Relaxed surfaces of RbNbSe2 (P63/mmc)

Miller indices refer to the conventional cell with roughly a = 3.6 Å, c = 16.7 Å. A slab's termination, or an adsorbate's site, needn't be the most stable one. Unless it was free, the lattice is the bulk crystal's, which may come from another functional.

A (0001) slab (4 Nb, 4 Rb and 8 Se atoms), relaxed in r2SCAN+rVV10:
16
Lattice="3.6109 0 0 0 6.2543 0 0 0 32.6949" pbc="T T F"
Rb 0 0.032 8.09
Se 0 4.148 10.523
Se 1.805 1.061 10.551
Nb 1.805 3.141 12.146
Nb 0 6.241 12.142
Se 1.805 1.042 13.761
Se 0 4.17 13.768
Rb 0 0.003 16.345
Rb 1.805 3.124 16.35
Se 0 2.085 18.934
Se 1.805 5.211 18.927
Nb 0 6.241 20.548
Nb 1.805 3.141 20.553
Se 0 2.067 22.144
Se 1.805 5.233 22.172
Rb 1.805 3.096 24.605

A (0001) slab (2 Nb, 2 Rb and 4 Se atoms), relaxed in r2SCAN+rVV10 with the first 3 atoms held:
8
Lattice="3.6109 0 0 -1.8055 3.1272 0 0 0 30.1143" pbc="T T F"
Nb 0 0 12.149
Se 1.805 1.042 13.767
Rb 0 0 16.347
Rb 0 0 7.988
Se 1.805 1.042 10.526
Se 0 2.085 18.91
Nb 0 0 20.547
Se 0 2.085 22.129
